Relaxed structures from a DFT study of these cases:
- an O vacancy with added N near the interface of amorphous HfO2 on amorphous InGa3Zn2O8
- an O vacancy near the interface of amorphous HfO2 on amorphous InGa3Zn2O8

They can include metastable forms and reference structures, such as a clean host or a free molecule. Learned potentials proposed many of the starting structures, and made any amorphous part.

A periodic cell (Ga30Hf40In10NO159Zn20, charge -1), relaxed in r2SCAN:
260
Lattice="11 0 0 0 11 0 0 0 25.96" pbc="T T T"
O 6.238 8.405 0.023
Ga 0.855 4.841 0.171
O 0.631 1.335 0.396
Ga 1.79 9.363 0.554
O 4.5 5.74 0.747
O 4.268 10.985 0.668
O 10.261 5.834 0.941
O 0.459 8.104 0.853
O 3.418 8.45 0.914
Zn 4.765 1.883 0.982
In 9.745 2.433 1.102
O 7.694 9.959 1.311
Zn 7.283 0.847 1.703
O 1.814 5.511 1.661
O 7.165 5.849 1.702
Zn 7.061 7.964 1.778
In 9.784 9.794 1.816
O 1.051 10.373 1.954
Ga 1.406 1.29 2.144
O 6.21 2.614 2.139
Zn 5.69 4.567 2.065
Ga 4.489 9.765 2.091
O 3.157 2.027 2.186
Ga 0.494 6.772 2.261
O 8.998 7.769 2.343
O 0.587 3.031 2.395
O 9.341 0.848 2.472
Ga 8.878 5.611 2.525
In 3.457 6.758 2.461
O 8.891 3.721 2.554
Zn 2.615 3.843 2.697
O 5.217 8.072 2.862
O 5.767 0.05 2.979
O 1.702 7.844 3.153
O 4.228 4.894 3.378
O 3.345 10.156 3.492
Zn 7.541 2.864 3.618
O 10.577 5.799 3.555
Zn 4.054 1.005 3.709
Ga 1.503 9.65 3.738
Ga 0.149 4.071 3.893
O 10.301 9.627 3.976
O 1.169 0.753 4.078
O 8.162 6.037 4.289
In 10.079 0.784 4.507
In 9.048 7.94 4.494
Ga 6.738 10.64 4.467
O 1.885 4.279 4.562
Ga 5.432 7.87 4.719
O 7.088 8.874 4.695
O 8.012 0.963 4.934
O 3.461 6.895 4.881
O 10.225 2.962 5.034
O 6.59 3.546 5.094
Ga 3.458 5.044 5.166
O 3.674 1.971 5.268
Ga 7.205 5.176 5.553
O 1.613 9.305 5.598
O 5.881 6.42 5.72
O 5.856 0.232 5.971
In 1.9 1.234 6.028
Ga 2.752 8.014 6.142
Zn 5.053 2.894 6.178
O 4.569 8.68 6.348
O 9.736 7.888 6.452
O 10.809 0.317 6.558
Zn 0.009 9.306 6.695
Ga 7.444 1.097 6.766
Ga 10.432 3.394 6.807
O 4.063 4.521 6.841
Ga 4.739 10.368 7.12
O 1.05 2.652 7.309
O 10.533 5.143 7.287
O 7.937 5.175 7.269
O 3.027 0.001 7.396
Zn 5.659 7.213 7.423
O 6.304 2.314 7.571
O 9.078 2.305 7.566
Ga 9.109 6.611 7.625
O 2.028 7.424 7.723
O 8.307 10.74 7.768
Ga 9.915 0.619 8.212
O 7.409 7.639 8.211
Zn 0.915 5.874 8.298
O 5.781 10.397 8.614
In 7.681 3.597 8.682
O 0.387 9.803 8.66
Ga 4.185 4.659 8.783
O 4.535 6.65 8.881
Ga 7.445 9.404 8.853
Ga 2.189 10.327 8.905
Zn 1.755 2.651 9.023
O 3.754 2.86 9.14
Zn 5.44 1.548 9.181
O 10.202 6.892 9.209
Ga 2.846 7.381 9.468
O 5.993 4.619 9.569
O 2.362 5.457 9.607
O 3.458 9.17 9.577
O 1.921 0.773 9.957
O 9.896 0.992 10.037
Ga 10.713 8.687 10.027
O 7.156 2.046 10.088
O 8.938 9.313 10.118
In 6.296 6.625 10.217
O 8.863 4.153 10.425
O 6.416 8.815 10.472
O 1.334 7.838 10.613
Ga 9.545 5.862 10.678
Ga 4.867 9.886 10.672
O 4.801 0.706 10.764
O 1.124 3.137 10.758
Ga 8.294 0.929 11.021
Zn 0.486 0.439 11.162
In 3.283 1.992 11.229
O 8.136 6.854 11.166
Ga 1.833 4.789 11.434
Zn 7.188 3.466 11.558
O 3.545 4.019 11.681
O 10.962 5.319 11.689
Ga 7.941 8.803 11.689
O 4.982 6.722 11.842
O 0.061 9.594 11.87
In 10.24 3.148 12.027
O 7.691 10.662 12.195
O 4.543 9.402 12.397
O 8.312 2.113 12.494
Ga 4.709 5.088 12.53
Ga 1.118 8.033 12.511
O 10.895 1.278 12.805
O 2.093 6.305 12.826
O 2.68 0.887 12.877
O 6.311 4.323 12.938
Zn 5.674 8.057 13.196
O 1.251 3.695 13.319
O 10.571 7.39 13.413
O 7.58 8.208 13.372
Zn 10.29 10.411 13.462
Zn 3.45 10.24 13.616
O 9.681 4.206 13.814
Hf 0.239 5.505 13.884
Hf 7.335 0.853 14.098
Hf 1.48 1.897 14.114
O 2.103 8.6 14.059
O 4.268 5.203 14.368
Zn 8.896 7.409 14.536
N 5.672 2.023 14.594
Hf 3.18 6.896 14.715
O 8.9 10.655 14.758
Hf 5.783 3.996 14.998
O 4.922 7.908 14.976
O 0.549 10.85 15.047
O 6.128 10.568 15.307
O 8.439 2.123 15.352
O 1.661 5.645 15.377
O 2.898 2.372 15.512
O 3.312 10.552 15.505
O 7.393 5.036 15.614
O 10.092 5.93 15.636
O 0.246 2.28 15.711
Hf 9.173 4.031 15.831
Hf 4.642 1.004 16.037
Hf 9.901 0.828 16.099
Hf 1.59 9.48 16.125
O 7.945 7.846 16.166
Hf 6.171 8.841 16.435
O 2.696 7.662 16.602
O 0.003 8.114 16.693
O 5.43 3.97 17.017
Hf 1.794 2.993 17.145
O 10.968 4.13 17.113
Hf 0.695 6.216 17.086
O 10.134 10.369 17.502
O 5.933 1.199 17.606
O 5.468 7.154 17.552
O 8.454 4.253 17.75
Hf 9.145 8.481 17.729
Hf 6.857 5.603 17.765
O 9.49 1.819 17.895
O 3.482 1.933 17.915
O 7.51 9.694 17.891
O 2.174 10.09 17.881
O 2.197 4.828 18.022
O 4.968 9.667 17.976
Hf 3.691 8.063 18.428
O 1.018 1.749 18.531
O 8.25 6.837 18.683
Hf 5.269 2.848 18.764
Hf 10.045 3.632 18.919
O 10.76 5.769 18.93
O 1.654 7.508 18.989
Hf 10.063 0.401 19.244
Hf 6.394 10.928 19.194
Hf 2.674 0.506 19.288
O 6.092 4.763 19.421
O 10.136 8.441 19.545
O 3.836 6.449 19.679
O 6.903 2.092 19.789
Hf 1.776 5.61 19.918
O 4.62 0.917 19.99
O 3.244 9.404 20.098
O 8.347 10.802 20.118
O 0.777 10.784 20.177
O 0.741 3.879 20.326
O 8.873 4.524 20.311
O 4.198 3.436 20.429
Hf 9.456 6.511 20.441
O 9.861 2.064 20.463
Hf 0.976 8.77 20.505
O 6.126 9.742 20.927
O 2.364 1.592 21.122
Hf 4.744 5.317 21.162
Hf 7.584 3.257 21.265
O 0.4 6.792 21.28
O 8.044 7.69 21.326
Hf 0.559 2.265 21.521
O 2.655 5.586 21.749
Hf 8.077 9.636 21.799
Hf 4.363 9.042 21.856
O 10.249 9.472 21.932
Hf 4.211 1.996 21.974
O 6.632 4.905 21.99
O 5.281 7.177 22.018
O 2.272 8.439 22.159
O 6.219 2.132 22.506
O 9.126 5.743 22.525
O 4.229 10.956 22.526
O 8.694 2.789 22.912
O 4.233 3.957 22.897
Hf 7.219 6.686 22.954
O 0.486 3.454 23.121
Hf 1.62 6.761 23.066
O 0.419 0.922 23.234
O 7.132 8.729 23.474
O 8.644 10.761 23.49
Hf 10.639 10.145 23.733
Hf 9.672 4.334 23.827
O 3.165 1.706 24.023
O 0.323 8.204 23.976
O 4.248 8.914 24.02
Hf 7.102 2.207 24.398
O 3.079 6.344 24.415
O 0.29 5.783 24.504
O 5.769 5.959 24.471
Hf 3.921 10.855 24.557
O 6.067 0.317 24.708
Hf 1.271 2.155 24.668
Hf 4.13 4.471 24.77
O 8.402 6.708 24.777
O 8.019 3.968 25.001
O 1.912 10.306 24.96
Hf 7.477 9.936 25.137
O 5.422 3.007 25.405
Hf 4.604 7.447 25.358
Hf 10.17 7.351 25.387
O 10.661 3.486 25.518
O 2.319 3.81 25.471
O 9.584 9.424 25.497
Zn 7.201 5.499 25.799
O 8.208 1.323 25.895

A periodic cell (Ga30Hf40In10NO159Zn20, net moment 1 μB), relaxed in r2SCAN:
260
Lattice="11 0 0 0 11 0 0 0 25.96" pbc="T T T"
O 6.25 8.408 0.015
Ga 0.854 4.845 0.179
O 0.63 1.336 0.389
Ga 1.792 9.366 0.552
O 4.501 5.74 0.739
O 4.267 10.986 0.664
O 10.263 5.837 0.941
O 0.465 8.104 0.853
O 3.42 8.453 0.912
Zn 4.766 1.883 0.985
In 9.743 2.434 1.099
O 7.696 9.962 1.31
Zn 7.284 0.849 1.708
O 1.815 5.513 1.667
O 7.163 5.852 1.703
Zn 7.061 7.967 1.777
In 9.785 9.795 1.817
O 1.049 10.376 1.95
Ga 1.404 1.292 2.139
O 6.214 2.613 2.137
Zn 5.695 4.566 2.07
Ga 4.487 9.766 2.091
O 3.156 2.027 2.183
Ga 0.495 6.776 2.265
O 8.998 7.769 2.339
O 0.587 3.033 2.389
O 9.338 0.849 2.468
Ga 8.879 5.611 2.524
In 3.456 6.758 2.461
O 8.892 3.722 2.55
Zn 2.615 3.841 2.697
O 5.216 8.07 2.858
O 5.765 0.049 2.976
O 1.703 7.848 3.156
O 4.228 4.89 3.375
O 3.343 10.157 3.491
Zn 7.545 2.864 3.617
O 10.576 5.8 3.556
Zn 4.053 1.005 3.705
Ga 1.501 9.654 3.734
Ga 0.148 4.07 3.888
O 10.3 9.625 3.976
O 1.166 0.752 4.074
O 8.161 6.034 4.29
In 10.075 0.782 4.5
In 9.046 7.937 4.49
Ga 6.735 10.634 4.463
O 1.883 4.273 4.565
Ga 5.434 7.864 4.713
O 7.086 8.869 4.694
O 8.009 0.954 4.933
O 3.461 6.888 4.874
O 10.221 2.958 5.025
O 6.596 3.536 5.099
Ga 3.458 5.037 5.164
O 3.673 1.967 5.266
Ga 7.202 5.171 5.549
O 1.612 9.31 5.597
O 5.877 6.413 5.717
O 5.852 0.223 5.97
In 1.898 1.23 6.02
Ga 2.746 8.01 6.126
Zn 5.053 2.887 6.172
O 4.563 8.672 6.346
O 9.723 7.886 6.455
O 10.802 0.31 6.551
Zn 0.003 9.301 6.681
Ga 7.436 1.091 6.759
Ga 10.426 3.385 6.796
O 4.063 4.513 6.842
Ga 4.732 10.361 7.114
O 1.04 2.641 7.307
O 10.52 5.134 7.281
O 7.923 5.17 7.273
O 3.025 0.003 7.397
Zn 5.643 7.208 7.416
O 6.294 2.302 7.573
O 9.07 2.299 7.56
Ga 9.103 6.599 7.617
O 2.025 7.411 7.708
O 8.294 10.735 7.774
Ga 9.908 0.614 8.193
O 7.392 7.626 8.226
Zn 0.917 5.86 8.267
O 5.764 10.384 8.62
In 7.673 3.585 8.672
O 0.386 9.794 8.655
Ga 4.187 4.644 8.777
O 4.532 6.634 8.886
Ga 7.434 9.398 8.852
Ga 2.187 10.317 8.896
Zn 1.749 2.641 9.016
O 3.749 2.846 9.146
Zn 5.439 1.52 9.179
O 10.189 6.879 9.205
Ga 2.837 7.37 9.448
O 5.992 4.599 9.586
O 2.352 5.443 9.591
O 3.449 9.157 9.575
O 1.929 0.758 9.965
O 9.896 0.984 10.021
Ga 10.709 8.666 10.006
O 7.159 2.024 10.078
O 8.937 9.304 10.122
In 6.306 6.618 10.193
O 8.847 4.141 10.439
O 6.415 8.809 10.482
O 1.325 7.815 10.598
Ga 9.543 5.85 10.673
Ga 4.859 9.872 10.67
O 4.816 0.696 10.786
O 1.108 3.126 10.753
Ga 8.299 0.909 10.996
Zn 0.467 0.42 11.129
In 3.281 1.981 11.212
O 8.134 6.834 11.184
Ga 1.82 4.788 11.405
Zn 7.189 3.443 11.543
O 3.516 4.012 11.683
O 10.961 5.314 11.688
Ga 7.948 8.771 11.684
O 5.054 6.679 11.867
O 0.074 9.583 11.859
In 10.245 3.135 12.02
O 7.688 10.65 12.19
O 4.516 9.367 12.391
O 8.329 2.081 12.485
Ga 4.691 5.06 12.529
Ga 1.119 8.019 12.493
O 10.933 1.262 12.794
O 2.097 6.309 12.823
O 2.768 0.926 12.928
O 6.208 4.13 12.959
Zn 5.68 8.048 13.195
O 1.253 3.694 13.326
O 10.572 7.388 13.412
O 7.587 8.223 13.385
Zn 10.373 10.386 13.473
Zn 3.436 10.215 13.621
O 9.68 4.196 13.81
Hf 0.242 5.502 13.877
Hf 7.41 0.755 14.047
Hf 1.484 1.899 14.103
O 2.079 8.614 14.058
O 4.284 5.244 14.377
Zn 8.902 7.408 14.544
N 5.715 2.033 14.706
Hf 3.165 6.928 14.715
O 8.935 10.643 14.736
O 4.917 7.926 14.977
Hf 5.79 4.092 15.05
O 0.561 10.867 15.059
O 8.409 2.105 15.335
O 6.135 10.591 15.278
O 1.662 5.654 15.373
O 2.921 2.337 15.522
O 3.304 10.506 15.525
O 7.4 5.08 15.595
O 10.091 5.921 15.63
O 0.243 2.297 15.704
Hf 9.184 4.029 15.828
Hf 9.904 0.85 16.105
Hf 4.553 0.945 16.134
O 7.951 7.866 16.172
Hf 1.547 9.471 16.161
Hf 6.169 8.855 16.428
O 2.684 7.673 16.607
O 10.985 8.107 16.697
O 5.431 3.999 17.035
O 10.966 4.133 17.112
Hf 0.691 6.212 17.088
Hf 1.791 2.994 17.152
O 10.145 10.381 17.492
O 5.934 1.222 17.596
O 5.477 7.189 17.567
O 8.446 4.271 17.73
Hf 9.137 8.498 17.744
Hf 6.867 5.635 17.808
O 9.491 1.835 17.884
O 3.486 1.912 17.911
O 4.938 9.726 17.913
O 7.5 9.712 17.892
O 2.155 10.103 17.892
O 2.196 4.824 18.02
Hf 3.684 8.085 18.433
O 1.02 1.754 18.526
O 8.248 6.857 18.698
Hf 5.274 2.862 18.785
Hf 10.042 3.652 18.926
O 10.755 5.779 18.927
O 1.655 7.522 18.991
Hf 10.074 0.417 19.245
Hf 6.408 10.954 19.208
Hf 2.679 0.506 19.319
O 6.095 4.777 19.434
O 10.137 8.456 19.549
O 3.835 6.463 19.677
O 6.912 2.106 19.783
Hf 1.78 5.623 19.922
O 4.63 0.934 19.986
O 3.256 9.428 20.091
O 8.358 10.816 20.116
O 0.777 10.797 20.186
O 0.737 3.892 20.319
O 8.86 4.54 20.299
O 4.198 3.448 20.433
O 9.865 2.079 20.455
Hf 9.463 6.519 20.461
Hf 0.97 8.78 20.517
O 6.133 9.754 20.915
O 2.365 1.611 21.121
Hf 4.739 5.333 21.18
Hf 7.585 3.27 21.279
O 0.406 6.8 21.279
O 8.048 7.699 21.327
Hf 0.557 2.28 21.529
O 2.655 5.594 21.749
Hf 8.089 9.645 21.804
Hf 4.369 9.053 21.863
O 10.259 9.475 21.935
Hf 4.209 2.015 21.996
O 6.632 4.915 21.996
O 5.285 7.189 22.017
O 2.281 8.445 22.15
O 6.221 2.142 22.502
O 9.132 5.748 22.512
O 4.231 10.969 22.523
O 8.699 2.804 22.912
O 4.236 3.973 22.903
Hf 7.224 6.696 22.959
O 0.484 3.47 23.122
Hf 1.625 6.769 23.077
O 0.423 0.933 23.23
O 7.144 8.738 23.472
O 8.655 10.769 23.488
Hf 10.651 10.153 23.741
Hf 9.669 4.352 23.84
O 3.166 1.716 24.018
O 0.331 8.21 23.976
O 4.254 8.924 24.017
Hf 7.1 2.211 24.404
O 3.086 6.355 24.413
O 0.295 5.79 24.506
O 5.774 5.969 24.469
Hf 3.92 10.862 24.558
O 6.065 0.322 24.7
Hf 1.269 2.168 24.67
Hf 4.133 4.481 24.786
O 8.417 6.688 24.767
O 8.019 3.966 25.011
O 1.91 10.308 24.955
Hf 7.482 9.952 25.141
O 5.421 3.009 25.405
Hf 10.175 7.357 25.39
Hf 4.611 7.458 25.361
O 10.662 3.491 25.518
O 2.32 3.818 25.474
O 9.589 9.427 25.495
Zn 7.2 5.502 25.801
O 8.207 1.314 25.889

A periodic cell (Ga30Hf40In10NO159Zn20, charge +3), relaxed in r2SCAN:
260
Lattice="11 0 0 0 11 0 0 0 25.96" pbc="T T T"
O 6.346 8.359 0.003
Ga 0.883 4.803 0.262
O 0.651 1.3 0.367
Ga 1.849 9.318 0.563
O 4.547 5.706 0.733
O 4.3 10.962 0.658
O 0.622 7.97 0.788
O 3.497 8.437 0.914
Zn 4.79 1.862 1.004
O 10.293 5.793 0.972
In 9.729 2.433 1.09
O 7.711 9.944 1.335
Zn 7.293 0.835 1.731
O 1.867 5.487 1.724
O 7.208 5.857 1.721
Zn 7.116 7.956 1.805
In 9.809 9.819 1.835
O 1.05 10.335 1.922
Ga 1.424 1.286 2.116
O 6.247 2.598 2.144
Zn 5.763 4.554 2.138
Ga 4.528 9.755 2.103
O 3.179 2.011 2.173
O 0.617 3.041 2.348
Ga 0.536 6.764 2.293
O 9.098 7.782 2.303
O 9.354 0.856 2.453
Ga 8.924 5.581 2.534
In 3.492 6.757 2.486
O 8.906 3.7 2.565
Zn 2.691 3.817 2.735
O 5.261 8.063 2.865
O 5.787 0.041 2.982
O 1.73 7.858 3.168
O 4.281 4.898 3.4
O 3.366 10.156 3.478
Zn 7.578 2.822 3.645
O 10.61 5.789 3.578
Zn 4.08 0.996 3.702
Ga 1.527 9.665 3.729
Ga 0.215 4.067 3.867
O 1.196 0.757 4.032
O 10.331 9.647 3.99
O 8.179 6.072 4.264
In 10.102 0.807 4.476
In 9.093 7.95 4.47
Ga 6.768 10.641 4.466
O 1.935 4.257 4.591
Ga 5.484 7.88 4.72
O 7.134 8.88 4.689
O 8.023 1 4.897
O 3.496 6.901 4.875
O 10.302 2.957 5.012
O 6.626 3.566 5.098
O 3.708 2.001 5.237
Ga 3.498 5.057 5.189
Ga 7.227 5.205 5.521
O 1.666 9.344 5.598
O 5.893 6.428 5.73
O 5.891 0.233 5.976
In 1.93 1.271 5.978
Ga 2.795 8.04 6.111
Zn 5.073 2.919 6.157
O 9.752 7.911 6.442
O 4.609 8.691 6.37
O 10.85 0.323 6.487
Zn 0.036 9.317 6.634
Ga 7.448 1.154 6.729
Ga 10.492 3.41 6.773
O 4.093 4.54 6.889
Ga 4.762 10.392 7.12
O 1.067 2.621 7.34
O 10.544 5.147 7.296
O 7.935 5.24 7.253
O 3.071 0.079 7.384
Zn 5.664 7.212 7.433
O 9.096 2.333 7.482
O 6.297 2.347 7.561
Ga 9.144 6.634 7.604
O 2.1 7.414 7.699
O 8.312 10.797 7.738
Ga 9.962 0.657 8.088
Zn 0.974 5.894 8.204
O 7.406 7.661 8.251
In 7.735 3.625 8.575
O 0.443 9.816 8.61
O 5.771 10.45 8.664
Ga 4.234 4.661 8.814
Ga 7.459 9.454 8.807
Ga 2.222 10.352 8.848
Zn 1.821 2.615 9.029
O 4.616 6.63 8.971
Zn 5.449 1.544 9.218
O 3.82 2.869 9.224
O 10.256 6.944 9.175
Ga 2.879 7.415 9.437
O 3.502 9.189 9.499
O 2.413 5.489 9.578
O 6.1 4.583 9.719
O 10.069 1.073 9.891
O 2.025 0.744 10.003
O 7.219 2.034 9.963
Ga 10.739 8.712 9.956
O 8.966 9.392 10.028
In 6.408 6.654 10.22
O 8.905 4.243 10.342
O 6.448 8.85 10.515
Ga 9.63 5.919 10.643
O 1.373 7.894 10.624
Ga 4.878 9.905 10.628
Ga 8.463 0.998 10.768
O 1.232 3.163 10.784
O 4.9 0.728 10.944
Zn 0.538 0.379 11.113
O 8.256 6.934 11.198
In 3.287 1.998 11.298
Zn 7.127 3.604 11.305
Ga 1.926 4.879 11.342
O 0.071 5.356 11.641
Ga 8.025 8.855 11.612
O 3.547 4.027 11.761
In 10.362 3.242 11.944
O 10.958 9.598 11.858
O 5.461 6.402 12.073
O 7.987 10.817 12.088
O 8.44 2.309 12.233
O 4.399 9.19 12.278
Ga 1.059 8.087 12.495
O 10.844 1.247 12.693
Ga 4.832 4.839 12.682
O 2.165 6.309 12.835
O 2.636 0.977 13.003
O 6.08 3.41 13.048
Zn 5.744 8.044 13.142
Zn 9.803 10.606 13.172
O 10.556 7.369 13.379
O 7.634 8.443 13.352
Zn 3.354 10.202 13.416
O 1.146 3.619 13.455
Hf 7.287 1.45 13.615
O 9.585 4.416 13.679
Hf 0.292 5.523 13.849
O 1.988 8.556 14.097
Hf 1.225 1.799 14.192
O 5.643 0.158 14.27
Zn 8.918 7.471 14.445
O 4.47 5.178 14.487
O 8.468 0.16 14.632
Hf 3.201 6.871 14.679
N 5.332 1.165 14.945
O 4.959 7.964 14.941
O 0.31 10.895 15.148
O 7.704 2.691 15.153
Hf 6.002 3.97 15.221
O 10.459 2.346 15.296
O 3.187 10.398 15.3
O 1.724 5.66 15.367
O 10.173 5.914 15.645
Hf 9.262 4.063 15.7
O 7.282 5.306 15.679
O 2.486 2.074 15.828
Hf 9.65 0.753 16.109
O 8.06 7.999 16.09
Hf 1.486 9.482 16.057
Hf 6.136 8.539 16.509
O 2.666 7.684 16.612
Hf 3.941 0.514 16.741
O 10.999 8.129 16.743
O 0.053 4.007 17.038
O 5.462 3.824 17.09
Hf 0.736 6.236 17.078
Hf 1.82 3.065 17.438
O 10.041 10.353 17.545
O 5.743 1.044 17.6
O 8.505 4.239 17.612
O 5.509 7.069 17.612
O 4.723 9.63 17.553
O 2.246 10.541 17.661
O 9.332 1.79 17.849
Hf 9.124 8.48 17.79
Hf 6.939 5.494 17.901
O 7.356 9.612 17.945
O 2.259 4.931 18.061
O 3.386 1.957 18.229
Hf 3.62 7.982 18.475
O 0.8 1.824 18.645
O 8.22 6.824 18.673
Hf 5.275 2.773 18.885
Hf 10.036 3.605 18.869
O 10.748 5.732 18.859
O 1.642 7.544 19.004
Hf 10.085 0.467 19.243
Hf 6.485 10.949 19.328
O 6.072 4.666 19.477
Hf 2.637 0.466 19.574
O 10.116 8.365 19.581
O 3.842 6.434 19.73
O 6.951 2.012 19.775
Hf 1.762 5.632 19.985
O 3.279 9.434 19.998
O 4.655 0.854 20.059
O 0.767 10.707 20.146
O 8.411 10.768 20.142
O 8.788 4.5 20.17
O 0.727 3.898 20.291
O 9.781 2.108 20.498
O 4.21 3.382 20.514
Hf 9.461 6.438 20.452
Hf 0.88 8.72 20.61
O 6.171 9.714 20.95
O 2.312 1.642 21.208
Hf 7.658 3.203 21.316
Hf 4.752 5.268 21.261
O 0.403 6.734 21.291
O 8.078 7.641 21.319
Hf 0.486 2.349 21.598
O 2.656 5.537 21.784
Hf 4.38 8.991 21.897
Hf 8.156 9.576 21.853
O 6.663 4.844 22.008
O 5.325 7.142 22.033
O 10.316 9.435 21.964
Hf 4.223 2.002 22.105
O 2.322 8.373 22.112
O 9.156 5.631 22.414
O 6.246 2.096 22.488
O 4.174 10.918 22.511
O 8.712 2.816 22.983
O 4.271 3.963 22.96
Hf 7.274 6.624 22.957
Hf 1.655 6.707 23.144
O 0.429 0.941 23.238
O 0.479 3.523 23.15
O 7.289 8.648 23.519
O 8.721 10.727 23.504
Hf 10.714 10.134 23.799
O 3.191 1.686 24.045
Hf 9.632 4.416 23.956
O 0.34 8.164 23.965
O 4.325 8.885 24.006
Hf 7.118 2.16 24.43
O 3.144 6.347 24.421
O 5.844 5.937 24.478
O 0.343 5.764 24.557
Hf 3.93 10.818 24.574
O 6.077 0.264 24.651
Hf 1.282 2.179 24.684
O 8.566 6.408 24.698
Hf 4.169 4.463 24.869
O 1.922 10.236 24.936
O 8.05 3.851 25.156
Hf 7.527 9.955 25.177
O 5.438 2.955 25.406
Hf 10.22 7.333 25.433
Hf 4.689 7.432 25.384
O 10.693 3.467 25.535
O 2.349 3.802 25.505
O 9.646 9.386 25.534
Zn 7.215 5.437 25.839
O 8.211 1.199 25.87
